Relaxed structures: Fm-3m Ir(100) on P4/nmm CaHCl(001)

10 cells of Ir(100) on 5 of CaHCl(001), with [021] along [120]; the film is strained by −0.7% and −0.7% in the plane and +0.6% along its normal. The learned potential PET-MAD placed the film on the substrate, for up to three pairs of terminations. DFT then relaxed up to 6 Å on each side of the interface, with the rest of the substrate held and the rest of the film rigid, and the same atoms of each slab alone.

The interface (Ca30Cl30H30Ir70), relaxed in r2SCAN+rVV10:
160
Lattice="3.8077 7.6155 0 -7.6155 3.8077 0 0 0 46.08" pbc="T T F"
Cl -5.71 3.813 6.913
Cl -1.902 3.813 6.913
Cl 1.905 3.813 6.913
Cl -1.902 7.621 6.913
Cl 1.905 7.621 6.913
Ca -3.806 1.907 8.061
Ca 0.002 1.907 8.061
Ca -3.806 5.715 8.061
Ca 0.002 5.715 8.061
Ca -3.806 9.522 8.061
H -0.001 0.002 9.37
H -1.905 1.907 9.37
H -3.809 3.809 9.37
H -0.001 3.809 9.37
H -5.713 5.715 9.37
H -1.905 5.715 9.37
H 1.902 5.715 9.37
H -3.809 7.617 9.37
H -0.001 7.617 9.37
H -1.905 9.523 9.37
Ca -5.714 3.81 10.682
Ca -1.906 3.811 10.682
Ca 1.901 3.81 10.682
Ca -1.906 7.618 10.682
Ca 1.901 7.618 10.682
Cl -3.808 1.904 11.741
Cl 0 1.904 11.741
Cl -3.808 5.712 11.741
Cl 0 5.712 11.741
Cl -3.808 9.519 11.741
Cl -5.712 3.808 13.785
Cl -1.904 3.808 13.785
Cl 1.904 3.808 13.785
Cl -1.904 7.615 13.785
Cl 1.904 7.615 13.785
Ca -3.808 1.904 14.844
Ca 0 1.904 14.844
Ca -3.808 5.712 14.844
Ca 0 5.712 14.844
Ca -3.808 9.519 14.844
H 0 0 16.167
H -1.904 1.904 16.167
H -3.808 3.808 16.167
H 0 3.808 16.167
H -5.712 5.712 16.167
H -1.904 5.712 16.167
H 1.904 5.712 16.167
H -3.808 7.615 16.167
H 0 7.615 16.167
H -1.904 9.519 16.167
Ca -5.712 3.808 17.489
Ca -1.904 3.808 17.489
Ca 1.904 3.808 17.489
Ca -1.904 7.615 17.489
Ca 1.904 7.615 17.489
Cl -3.808 1.904 18.549
Cl 0 1.904 18.549
Cl -3.808 5.712 18.549
Cl 0 5.712 18.549
Cl -3.808 9.519 18.549
Cl -5.712 3.808 20.593
Cl -1.904 3.808 20.593
Cl 1.904 3.808 20.593
Cl -1.904 7.615 20.593
Cl 1.904 7.615 20.593
Ca -3.813 1.908 21.623
Ca 0.005 1.909 21.622
Ca -0.004 5.706 21.623
Ca -3.801 9.514 21.622
Ca -3.807 5.711 21.737
H -1.892 1.925 22.927
H -7.594 3.797 22.926
H 1.894 5.691 22.926
H -0.02 7.626 22.927
H -3.807 3.745 22.963
H 0 3.808 23.022
H -5.774 5.711 22.962
H -1.841 5.712 22.964
H -3.807 7.678 22.963
H -1.903 9.519 23.022
Ca 1.905 7.615 24.143
Ca -5.708 3.802 24.312
Ca -1.898 3.811 24.314
Ca 1.899 3.805 24.313
Ca -1.906 7.62 24.315
Cl -3.809 5.711 25.026
Cl -0.074 1.787 25.294
Cl 0.079 5.828 25.294
Cl 0.118 9.443 25.295
Cl -3.923 9.595 25.294
Ir -0.344 1.122 27.704
Ir -3.019 1.553 27.705
Ir 0.358 6.494 27.705
Ir -4.583 9.871 27.705
Ir 0.007 3.808 27.813
Ir -2.633 4.201 27.797
Ir -5.312 4.544 27.797
Ir -2.29 6.88 27.797
Ir -4.969 7.223 27.797
Ir -1.897 9.519 27.813
Ir 1.911 7.615 29.542
Ir 1.142 2.288 29.619
Ir -1.529 2.66 29.603
Ir -4.184 3.039 29.618
Ir -6.853 3.44 29.603
Ir 1.543 4.956 29.603
Ir -1.128 5.328 29.618
Ir -3.801 5.712 29.622
Ir -0.749 7.984 29.603
Ir -3.417 8.384 29.619
Ir -0.383 1.139 31.552
Ir 0.007 3.808 31.565
Ir -2.656 4.183 31.56
Ir -5.329 4.567 31.56
Ir 3.05 6.102 31.552
Ir 0.397 6.477 31.552
Ir -2.272 6.856 31.56
Ir -4.946 7.24 31.56
Ir 0.772 9.129 31.552
Ir -1.897 9.519 31.565
Ir -1.516 2.666 33.476
Ir -4.182 3.047 33.476
Ir -6.847 3.427 33.476
Ir 1.53 4.951 33.476
Ir -1.135 5.331 33.476
Ir -3.801 5.712 33.476
Ir -6.466 6.093 33.476
Ir 1.911 7.616 33.476
Ir -0.755 7.997 33.476
Ir -3.42 8.378 33.476
Ir -0.373 1.141 35.415
Ir -3.039 1.522 35.415
Ir 0.008 3.806 35.415
Ir -2.658 4.187 35.415
Ir -5.323 4.568 35.415
Ir 0.388 6.472 35.415
Ir -2.277 6.853 35.415
Ir -4.942 7.233 35.415
Ir -1.896 9.518 35.415
Ir -4.562 9.899 35.415
Ir -1.514 2.662 37.351
Ir -4.179 3.043 37.351
Ir -6.845 3.424 37.351
Ir 1.532 4.947 37.351
Ir -1.133 5.327 37.351
Ir -3.799 5.708 37.351
Ir -6.464 6.089 37.351
Ir 1.913 7.612 37.351
Ir -0.752 7.993 37.351
Ir -3.418 8.374 37.351
Ir -0.369 1.137 39.189
Ir -3.035 1.518 39.189
Ir 0.011 3.803 39.189
Ir -2.654 4.183 39.189
Ir -5.319 4.564 39.189
Ir 0.392 6.468 39.189
Ir -2.273 6.849 39.189
Ir -4.939 7.229 39.189
Ir -1.892 9.514 39.189
Ir -4.558 9.895 39.189

The strained slab of Fm-3m Ir(100) alone (Ir70), relaxed in r2SCAN+rVV10:
70
Lattice="3.8077 7.6155 0 -7.6155 3.8077 0 0 0 25.6" pbc="T T F"
Ir -0.374 1.147 7.091
Ir -3.04 1.528 7.091
Ir 0.006 3.812 7.091
Ir -2.659 4.193 7.091
Ir -5.325 4.574 7.091
Ir 0.387 6.478 7.091
Ir -2.278 6.858 7.091
Ir -4.944 7.239 7.091
Ir -1.898 9.524 7.091
Ir -4.563 9.905 7.091
Ir -1.517 2.67 8.927
Ir -4.182 3.051 8.927
Ir -6.848 3.431 8.927
Ir 1.529 4.955 8.927
Ir -1.136 5.335 8.927
Ir -3.801 5.716 8.927
Ir -6.467 6.097 8.927
Ir 1.91 7.62 8.927
Ir -0.755 8.001 8.927
Ir -3.421 8.382 8.927
Ir -0.374 1.147 10.883
Ir -3.04 1.528 10.883
Ir 0.006 3.812 10.882
Ir -2.659 4.193 10.882
Ir -5.324 4.574 10.882
Ir 0.387 6.478 10.883
Ir -2.278 6.858 10.883
Ir -4.944 7.239 10.883
Ir -1.898 9.524 10.882
Ir -4.563 9.905 10.882
Ir -1.517 2.671 12.8
Ir -4.183 3.052 12.8
Ir -6.848 3.432 12.8
Ir 1.529 4.955 12.8
Ir -1.137 5.336 12.8
Ir -3.802 5.717 12.8
Ir -6.467 6.098 12.8
Ir 1.91 7.621 12.8
Ir -0.756 8.002 12.8
Ir -3.421 8.382 12.8
Ir -0.374 1.146 14.74
Ir -3.04 1.527 14.74
Ir 0.007 3.811 14.74
Ir -2.659 4.192 14.74
Ir -5.324 4.573 14.74
Ir 0.387 6.477 14.74
Ir -2.278 6.857 14.74
Ir -4.944 7.238 14.74
Ir -1.897 9.523 14.74
Ir -4.563 9.904 14.74
Ir -1.515 2.667 16.675
Ir -4.181 3.048 16.675
Ir -6.846 3.428 16.675
Ir 1.531 4.951 16.675
Ir -1.134 5.332 16.675
Ir -3.8 5.713 16.675
Ir -6.465 6.094 16.675
Ir 1.912 7.617 16.675
Ir -0.753 7.998 16.675
Ir -3.419 8.379 16.675
Ir -0.37 1.142 18.513
Ir -3.036 1.523 18.513
Ir 0.01 3.807 18.513
Ir -2.655 4.188 18.513
Ir -5.321 4.569 18.513
Ir 0.391 6.473 18.513
Ir -2.274 6.853 18.513
Ir -4.94 7.234 18.513
Ir -1.894 9.519 18.513
Ir -4.559 9.9 18.513
